Relaxed structures from a DFT study of the etch step (*Ge)(*GeH)2GeH + HBr(g) → (*Ge)(*GeH)2GeBr + H2(g) (HBr replacing H) on Ge(110), with one H on each top Ge atom

They can include metastable forms, forms that only their symmetry keeps from distorting, and reference structures, such as a clean host or a free molecule. Many lattices were held, and may come from another functional. Learned potentials proposed many of the starting structures, and made any amorphous part.

A slab (1 Br, 60 Ge and 25 H atoms), relaxed in r2SCAN+rVV10 with the first 24 atoms held:
86
Lattice="11.9997 0 0 0 11.3135 0 0 0 27.5" pbc="T T F"
H 2 0.518 6
H 6 0.518 6
H 10 0.518 6
H 0 3.724 6
H 4 3.724 6
H 8 3.724 6
H 2 6.175 6
H 6 6.175 6
H 10 6.175 6
H 0 9.381 6
H 4 9.381 6
H 8 9.381 6
Ge 2 1.414 7.253
Ge 6 1.414 7.253
Ge 10 1.414 7.253
Ge 0 2.828 7.253
Ge 4 2.828 7.253
Ge 8 2.828 7.253
Ge 2 7.071 7.253
Ge 6 7.071 7.253
Ge 10 7.071 7.253
Ge 0 8.485 7.253
Ge 4 8.485 7.253
Ge 8 8.485 7.253
Ge 1.998 0.001 9.237
Ge 5.998 0 9.235
Ge 9.999 0 9.237
Ge 0.003 4.245 9.235
Ge 4.003 4.244 9.238
Ge 8.003 4.246 9.234
Ge 2.003 5.656 9.239
Ge 6.002 5.657 9.237
Ge 10.002 5.657 9.237
Ge 3.997 9.901 9.235
Ge 7.997 9.901 9.236
Ge 11.998 9.9 9.236
Ge 2.007 1.414 11.23
Ge 6.008 1.416 11.227
Ge 10.008 1.413 11.232
Ge 0.008 2.833 11.231
Ge 4.007 2.831 11.236
Ge 8.009 2.832 11.23
Ge 2.004 7.063 11.238
Ge 6 7.064 11.237
Ge 10.002 7.066 11.234
Ge 0.004 8.483 11.231
Ge 4.002 8.484 11.23
Ge 8.001 8.482 11.229
Ge 2.002 0.003 13.225
Ge 0.003 4.24 13.236
Ge 4.001 4.232 13.246
Ge 8.002 4.241 13.231
Ge 2.004 5.656 13.242
Ge 5.998 5.653 13.239
Ge 10.003 5.658 13.234
Ge 0.005 9.895 13.23
Ge 3.998 9.895 13.229
Ge 8.008 9.891 13.228
Ge 6.005 11.299 13.21
Ge 10.005 11.311 13.227
Ge 1.992 1.412 15.215
Ge 6.009 1.427 15.172
Ge 10.006 1.419 15.21
Ge 0.002 2.812 15.214
Ge 3.994 2.794 15.226
Ge 8.009 2.809 15.207
Ge 2.004 7.092 15.219
Ge 5.998 7.088 15.213
Ge 10.003 7.087 15.214
Ge 0.002 8.476 15.215
Ge 4.002 8.482 15.216
Ge 8.001 8.47 15.212
H 6.043 0.493 16.416
H 1.978 0.491 16.457
H 10 0.514 16.467
H -0.001 3.713 16.474
H 4.018 3.689 16.488
H 7.987 3.702 16.472
H 2.006 6.188 16.477
H 5.997 6.185 16.472
H 10.002 6.18 16.47
H 0 9.383 16.47
H 4.005 9.393 16.469
H 7.998 9.381 16.466
H 4.974 0.511 17.771
Br 4.131 0.529 18.933

A slab (1 Br, 60 Ge and 25 H atoms), relaxed in r2SCAN+rVV10 with the first 24 atoms held:
86
Lattice="11.9997 0 0 0 11.3135 0 0 0 27.5" pbc="T T F"
H 2 0.518 6
H 6 0.518 6
H 10 0.518 6
H 0 3.724 6
H 4 3.724 6
H 8 3.724 6
H 2 6.175 6
H 6 6.175 6
H 10 6.175 6
H 0 9.381 6
H 4 9.381 6
H 8 9.381 6
Ge 2 1.414 7.253
Ge 6 1.414 7.253
Ge 10 1.414 7.253
Ge 0 2.828 7.253
Ge 4 2.828 7.253
Ge 8 2.828 7.253
Ge 2 7.071 7.253
Ge 6 7.071 7.253
Ge 10 7.071 7.253
Ge 0 8.485 7.253
Ge 4 8.485 7.253
Ge 8 8.485 7.253
Ge 0 4.243 9.236
Ge 4.004 4.241 9.235
Ge 7.995 4.241 9.234
Ge 2.003 5.659 9.237
Ge 5.999 5.661 9.239
Ge 9.997 5.659 9.237
Ge 0 9.91 9.229
Ge 4.005 9.9 9.241
Ge 7.995 9.9 9.241
Ge 2.006 11.308 9.232
Ge 9.994 11.309 9.232
Ge 6 0.003 9.258
Ge 2.007 1.39 11.234
Ge 9.995 1.391 11.234
Ge 0.001 2.796 11.21
Ge 4.003 2.814 11.222
Ge 7.998 2.814 11.222
Ge 1.996 7.092 11.218
Ge 6.001 7.082 11.231
Ge 10.005 7.093 11.217
Ge 0.001 8.509 11.226
Ge 6.001 1.391 11.292
Ge 4.006 8.504 11.252
Ge 7.996 8.505 11.253
Ge 0.002 4.202 13.191
Ge 3.988 4.271 13.172
Ge 8.015 4.273 13.173
Ge 1.973 5.642 13.173
Ge 10.032 5.644 13.172
Ge 6.001 5.664 13.217
Ge 0.001 9.893 13.248
Ge 2.005 11.306 13.249
Ge 9.998 11.308 13.25
Ge 3.994 9.874 13.296
Ge 8.009 9.876 13.297
Ge 6.001 11.31 13.354
Ge 2.007 1.438 15.214
Ge 9.997 1.442 15.214
Ge 6.002 1.649 15.236
Ge 0.003 2.816 15.202
Ge 3.938 2.917 15.182
Ge 8.064 2.919 15.182
Ge 1.965 6.999 15.176
Ge 6.001 7.039 15.233
Ge 10.038 6.999 15.176
Ge 0.002 8.428 15.201
Ge 3.948 8.375 15.241
Ge 8.053 8.375 15.241
H 6 9.917 15.579
H 6.004 10.188 16.275
H 0.004 3.744 16.441
H 3.915 3.835 16.426
H 8.086 3.836 16.427
H 1.929 6.071 16.415
H 10.074 6.07 16.414
H 2.043 0.558 16.485
H 9.961 0.56 16.485
H 6.001 6.084 16.453
H 3.829 9.226 16.525
H 8.173 9.225 16.525
H 0.002 9.307 16.476
Br 5.995 0.97 17.523

A slab (1 Br, 60 Ge and 25 H atoms), relaxed in r2SCAN+rVV10 with the first 24 atoms held:
86
Lattice="11.9997 0 0 0 11.3135 0 0 0 27.5" pbc="T T F"
H 2 0.518 6
H 6 0.518 6
H 10 0.518 6
H 0 3.724 6
H 4 3.724 6
H 8 3.724 6
H 2 6.175 6
H 6 6.175 6
H 10 6.175 6
H 0 9.381 6
H 4 9.381 6
H 8 9.381 6
Ge 2 1.414 7.253
Ge 6 1.414 7.253
Ge 10 1.414 7.253
Ge 0 2.828 7.253
Ge 4 2.828 7.253
Ge 8 2.828 7.253
Ge 2 7.071 7.253
Ge 6 7.071 7.253
Ge 10 7.071 7.253
Ge 0 8.485 7.253
Ge 4 8.485 7.253
Ge 8 8.485 7.253
Ge 2 0.001 9.236
Ge 6.001 0.001 9.237
Ge 10.001 0 9.237
Ge 3.996 4.243 9.239
Ge 7.995 4.244 9.235
Ge 11.995 4.247 9.234
Ge 1.997 5.657 9.238
Ge 5.996 5.655 9.236
Ge 9.995 5.657 9.238
Ge 0.001 9.901 9.236
Ge 4.001 9.902 9.235
Ge 8 9.901 9.235
Ge 1.997 1.417 11.228
Ge 5.998 1.413 11.232
Ge 9.998 1.412 11.233
Ge 3.998 2.831 11.238
Ge 7.998 2.83 11.231
Ge 11.995 2.833 11.23
Ge 1.998 7.064 11.237
Ge 5.997 7.062 11.235
Ge 9.994 7.065 11.235
Ge 3.998 8.481 11.225
Ge 7.995 8.483 11.23
Ge 11.995 8.481 11.229
Ge 1.994 0.001 13.221
Ge 6 0 13.225
Ge 7.998 4.235 13.236
Ge 11.995 4.241 13.234
Ge 5.996 5.65 13.237
Ge 2.002 5.65 13.237
Ge 9.995 5.658 13.238
Ge 3.997 9.903 13.216
Ge 7.997 9.895 13.228
Ge 11.997 9.893 13.227
Ge 9.999 11.31 13.23
Ge 3.999 4.227 13.252
Ge 1.988 1.415 15.208
Ge 6.001 1.411 15.21
Ge 9.998 1.42 15.211
Ge 3.997 2.79 15.233
Ge 7.996 2.803 15.212
Ge 11.995 2.81 15.209
Ge 1.996 7.085 15.213
Ge 6.008 7.083 15.215
Ge 10.001 7.09 15.216
Ge 0.001 8.478 15.214
Ge 4.002 8.465 15.188
Ge 8.003 8.477 15.214
H 1.958 0.491 16.448
H 6.023 0.493 16.449
H 10 0.512 16.466
H 4 3.692 16.491
H 7.992 3.706 16.47
H 11.998 3.712 16.468
H 2.008 6.186 16.474
H 5.994 6.183 16.476
H 9.999 6.185 16.473
H 0.006 9.385 16.47
H 4 9.381 16.451
H 7.996 9.384 16.47
H 3.946 10.601 17.837
Br 3.94 0.165 18.966

A slab (1 Br, 60 Ge and 25 H atoms), relaxed in r2SCAN+rVV10 with the first 24 atoms held:
86
Lattice="11.9997 0 0 0 11.3135 0 0 0 27.5" pbc="T T F"
H 2 0.518 6
H 6 0.518 6
H 10 0.518 6
H 0 3.724 6
H 4 3.724 6
H 8 3.724 6
H 2 6.175 6
H 6 6.175 6
H 10 6.175 6
H 0 9.381 6
H 4 9.381 6
H 8 9.381 6
Ge 2 1.414 7.253
Ge 6 1.414 7.253
Ge 10 1.414 7.253
Ge 0 2.828 7.253
Ge 4 2.828 7.253
Ge 8 2.828 7.253
Ge 2 7.071 7.253
Ge 6 7.071 7.253
Ge 10 7.071 7.253
Ge 0 8.485 7.253
Ge 4 8.485 7.253
Ge 8 8.485 7.253
Ge 2 0.001 9.238
Ge 6 -0.001 9.237
Ge 10.001 0.001 9.238
Ge -0.001 4.246 9.234
Ge 3.999 4.247 9.235
Ge 7.998 4.246 9.236
Ge 1.999 5.658 9.238
Ge 5.999 5.658 9.239
Ge 9.999 5.657 9.239
Ge 0.001 9.9 9.238
Ge 4 9.9 9.236
Ge 8.001 9.902 9.234
Ge 2.002 1.416 11.233
Ge 6.002 1.416 11.23
Ge 10.002 1.416 11.233
Ge 0.003 2.833 11.229
Ge 4.003 2.835 11.233
Ge 8.001 2.834 11.234
Ge 2.002 7.065 11.237
Ge 6.002 7.065 11.24
Ge 10.001 7.066 11.237
Ge 0.002 8.484 11.235
Ge 4.001 8.483 11.229
Ge 8.002 8.484 11.226
Ge 2 0.001 13.229
Ge 10.005 0.002 13.228
Ge 0.001 4.24 13.232
Ge 4.007 4.241 13.24
Ge 7.997 4.24 13.241
Ge 2.003 5.655 13.238
Ge 10 5.655 13.238
Ge 0.003 9.895 13.233
Ge 3.997 9.898 13.223
Ge 8.007 9.899 13.22
Ge 6.003 11.305 13.218
Ge 6.003 5.668 13.251
Ge 2 1.421 15.213
Ge 6.003 1.417 15.194
Ge 10.006 1.42 15.213
Ge 0.003 2.811 15.211
Ge 4.002 2.803 15.214
Ge 8.004 2.803 15.216
Ge 2.002 7.086 15.215
Ge 6.002 7.109 15.229
Ge 10 7.087 15.216
Ge 0.002 8.471 15.215
Ge 3.994 8.483 15.206
Ge 8.01 8.486 15.204
H 6.002 0.503 16.449
H 3.965 9.406 16.449
H 8.038 9.409 16.447
H 2 0.513 16.468
H 10.006 0.512 16.468
H 0.003 3.714 16.469
H 4.017 3.697 16.478
H 7.989 3.698 16.48
H 2.009 6.183 16.474
H 6.005 6.209 16.487
H 9.992 6.185 16.475
H 0.003 9.378 16.471
H 6.023 10.387 17.809
Br 5.986 9.569 18.98

A slab (1 Br, 60 Ge and 23 H atoms), relaxed in r2SCAN+rVV10 with the first 24 atoms held:
84
Lattice="11.9997 0 0 0 11.3135 0 0 0 27.5" pbc="T T F"
H 2 0.518 6
H 6 0.518 6
H 10 0.518 6
H 0 3.724 6
H 4 3.724 6
H 8 3.724 6
H 2 6.175 6
H 6 6.175 6
H 10 6.175 6
H 0 9.381 6
H 4 9.381 6
H 8 9.381 6
Ge 2 1.414 7.253
Ge 6 1.414 7.253
Ge 10 1.414 7.253
Ge 0 2.828 7.253
Ge 4 2.828 7.253
Ge 8 2.828 7.253
Ge 2 7.071 7.253
Ge 6 7.071 7.253
Ge 10 7.071 7.253
Ge 0 8.485 7.253
Ge 4 8.485 7.253
Ge 8 8.485 7.253
Ge 2.001 0 9.237
Ge 3.998 4.244 9.235
Ge 7.997 4.244 9.235
Ge 11.997 4.244 9.236
Ge 1.997 5.658 9.238
Ge 5.998 5.657 9.238
Ge 9.998 5.658 9.237
Ge 0 9.903 9.235
Ge 3.999 9.9 9.239
Ge 8.001 9.898 9.239
Ge 6 11.31 9.236
Ge 9.998 11.312 9.236
Ge 2.002 1.408 11.235
Ge 6 1.408 11.237
Ge 9.999 1.407 11.233
Ge 0 2.822 11.227
Ge 4.001 2.828 11.229
Ge 8 2.827 11.228
Ge 1.994 7.074 11.23
Ge 5.998 7.069 11.236
Ge 10.001 7.072 11.231
Ge 3.998 8.488 11.237
Ge 7.998 8.487 11.238
Ge 11.996 8.493 11.231
Ge 0 4.228 13.224
Ge 3.995 4.254 13.215
Ge 8.003 4.251 13.215
Ge 1.988 5.655 13.219
Ge 6 5.665 13.239
Ge 10.01 5.654 13.22
Ge 11.997 9.894 13.24
Ge 1.998 11.31 13.235
Ge 5.997 11.288 13.234
Ge 9.996 11.311 13.235
Ge 3.989 9.882 13.253
Ge 8.006 9.883 13.252
Ge 5.999 1.5 15.149
Ge 1.996 1.42 15.218
Ge 10.001 1.418 15.219
Ge 3.969 2.84 15.204
Ge 8.029 2.839 15.204
Ge 11.998 2.812 15.213
Ge 1.992 7.063 15.205
Ge 5.999 7.084 15.227
Ge 10.005 7.061 15.206
Ge 3.985 8.451 15.232
Ge 8.013 8.45 15.229
Ge 11.998 8.456 15.213
H 2.009 0.522 16.479
H 9.988 0.52 16.479
H 3.998 3.733 16.467
H 8 3.734 16.466
H 11.998 3.721 16.467
H 1.978 6.145 16.452
H 10.019 6.143 16.454
H 6 6.161 16.47
H 3.944 9.344 16.49
H 8.055 9.343 16.488
H 0 9.356 16.472
Br 6.004 0.248 17.152
